Relaxed surfaces of PbSeO4 (I41/amd)

Miller indices refer to the conventional cell with roughly a = 7.5 Å, c = 6.8 Å. A slab's termination, or an adsorbate's site, needn't be the most stable one. Unless it was free, the lattice is the bulk crystal's, which may come from another functional.

A (100) slab (24 O, 6 Pb and 6 Se atoms), relaxed in r2SCAN+rVV10:
36
Lattice="6.6921 0 0 0 7.5153 0 0 0 24.5451" pbc="T T F"
O 0.081 1.879 7.234
O 6.611 5.636 7.234
Se 5.807 1.879 8.543
Se 0.885 5.636 8.543
O 4.79 0.578 8.621
Pb 2.338 1.879 8.57
O 4.79 3.179 8.621
O 1.902 4.336 8.621
Pb 4.354 5.636 8.57
O 1.902 6.937 8.621
O 0.185 1.879 9.835
O 6.507 5.636 9.835
O 3.08 1.879 10.971
O 3.612 5.636 10.971
O 5.111 0.575 12.273
Pb 0.774 1.879 12.273
Se 4.101 1.879 12.273
O 5.111 3.183 12.273
O 1.581 4.332 12.273
Se 2.591 5.636 12.273
Pb 5.918 5.636 12.273
O 1.581 6.94 12.273
O 3.08 1.879 13.574
O 3.612 5.636 13.574
O 0.185 1.879 14.71
O 6.507 5.636 14.71
O 4.79 0.578 15.924
O 4.79 3.179 15.924
O 1.902 4.336 15.924
O 1.902 6.937 15.924
Pb 2.338 1.879 15.975
Se 5.807 1.879 16.003
Se 0.885 5.636 16.003
Pb 4.354 5.636 15.975
O 0.081 1.879 17.311
O 6.611 5.636 17.311

A (310) slab (40 O, 10 Pb and 10 Se atoms), relaxed in r2SCAN+rVV10 with the first 24 atoms held:
60
Lattice="6.6921 0 0 -3.3461 11.8827 0 0 0 27.5903" pbc="T T F"
O 1.499 1.832 11.6
Se 2.51 0.594 12.013
Pb 5.856 0.594 12.013
O -0.174 8.499 11.963
O 3.172 4.572 12.062
O -1.847 11.239 12.425
O 1.847 10.15 12.788
O 0.174 4.935 13.151
Pb -2.51 8.912 13.201
Se 0.837 8.912 13.201
O 3.52 1.007 13.251
O 1.847 7.674 13.614
O -1.847 6.585 13.977
O -0.174 1.37 14.34
Se -0.837 5.347 14.389
Pb 2.51 5.347 14.389
O -0.174 9.325 14.439
O 4.845 4.109 14.802
O 1.847 3.02 15.165
O 3.52 9.688 15.528
Se 0.837 1.782 15.578
Pb 4.183 1.782 15.578
O 0.174 5.76 15.627
O 1.847 0.544 15.99
O 3.117 10.866 7.28
O 1.687 0.73 8.249
O 3.323 7.425 8.373
Se -2.62 11.328 8.512
Pb 0.745 11.267 8.578
O -1.539 10.119 8.982
O 1.259 9.008 9.263
O 3.219 3.77 9.584
Se 2.334 7.789 9.614
Pb -1.147 7.773 9.661
O 2.967 11.618 9.756
O 1.348 6.539 10.053
O -1.475 5.433 10.461
O 3.549 0.168 10.791
Pb 0.996 4.202 10.832
Se 4.215 4.165 10.813
O 3.374 8.201 10.859
O 5.239 2.943 11.237
O 1.453 11.316 16.353
O 3.319 6.058 16.731
O -0.203 2.209 16.799
Pb -0.996 10.057 16.758
Se 2.477 10.094 16.778
O 1.475 8.826 17.13
O -1.348 7.72 17.537
O 3.725 2.642 17.835
Pb 1.147 6.486 17.929
Se 4.358 6.471 17.976
O 3.474 10.49 18.006
O -1.259 5.251 18.328
O 1.539 4.14 18.608
Pb -0.745 2.992 19.012
Se 2.62 2.932 19.078
O 3.37 6.834 19.217
O 1.659 1.646 19.341
O 3.575 3.394 20.31

A (301) slab (40 O, 10 Pb and 10 Se atoms), relaxed in r2SCAN+rVV10:
60
Lattice="7.5153 0 0 -3.7576 10.7184 0 0 0 26.3704" pbc="T T F"
O 5.636 5.269 7.349
O 1.879 5.482 7.291
Pb 1.879 7.928 7.722
O -0.536 7.577 7.917
O 4.293 7.577 7.917
Se -1.879 6.685 8.191
Se 1.879 5.029 8.862
Pb 5.636 3.722 9.283
O 0.577 4.117 9.287
O 3.18 4.117 9.287
O 1.879 6.52 9.649
O 1.879 9.529 9.649
O -1.879 9.885 9.599
O -1.879 6.106 9.788
O 4.326 1.187 9.997
O 6.947 1.187 9.997
Pb 1.879 1.731 10.068
Se 5.636 0.282 10.42
Se -1.879 9.458 11.167
O -0.577 8.544 11.62
O 4.335 8.544 11.62
Pb 1.879 7.901 11.786
O 5.636 3.624 11.882
O 1.879 0.215 11.973
O 1.879 10.609 12.024
O 1.879 3.277 12.066
Pb -1.879 6.32 12.275
O 0.578 5.647 12.499
O 3.179 5.647 12.499
Se 1.879 4.711 12.897
Se 5.636 3.193 13.474
O -0.578 2.257 13.871
O 4.336 2.257 13.871
Pb 1.879 1.585 14.095
O 5.636 4.627 14.305
O 1.879 8.013 14.346
O -1.879 7.689 14.397
O 1.879 4.28 14.488
Pb 5.636 0.003 14.585
O -3.18 10.079 14.75
O -0.577 10.079 14.75
Se -1.879 9.165 15.203
Se 1.879 7.622 15.95
Pb -1.879 6.173 16.302
O 0.569 6.717 16.374
O 3.189 6.717 16.374
O 1.879 1.798 16.582
O 5.636 1.384 16.721
O 1.879 9.094 16.721
O -1.879 8.738 16.771
O -0.577 3.788 17.084
O 4.335 3.788 17.084
Pb 1.879 4.182 17.087
Se 5.636 2.875 17.509
Se 1.879 1.219 18.18
O 0.536 0.327 18.453
O 3.222 0.327 18.453
Pb 1.879 10.694 18.648
O 1.879 2.635 19.022
O 5.636 2.422 19.08

A (101) slab (24 O, 6 Pb and 6 Se atoms), relaxed in r2SCAN+rVV10:
36
Lattice="6.2798 0 0 -1.7829 6.0214 0 0 0 28.164" pbc="T T F"
Pb 1.71 1.068 7.399
O 3.547 2.711 7.589
O -1.127 4.861 7.589
O 1.862 5.644 8.134
Se 4.79 3.457 8.348
O -0.143 2.452 8.376
O 2.004 0.848 9.711
Se 1.575 5.859 9.728
O 4.474 3.694 9.963
O 4.601 0.533 10.552
O 1.261 4.469 10.552
Pb 0.162 2.224 10.939
Pb 3.385 4.507 12.204
O 0.747 0.157 12.624
O 2.31 2.25 12.624
O -0.869 2.994 13.147
Se 2.029 0.83 13.414
O 1.574 5.859 13.397
Se 5.102 3.224 14.75
O 3.774 4.216 14.767
O 1.721 1.06 15.017
O 4.822 1.804 15.54
O 0.105 3.896 15.54
Pb 1.964 5.568 15.96
Pb 0.689 1.83 17.225
O 2.531 3.521 17.612
O 4.088 5.606 17.612
O 2.658 0.36 18.202
Se 3.774 4.217 18.436
O 5.128 3.205 18.453
Se 2.341 0.596 19.816
O 0.995 1.602 19.788
O 3.487 4.431 20.03
O 3.584 1.343 20.575
O 0.196 5.214 20.575
Pb -0.859 2.986 20.765
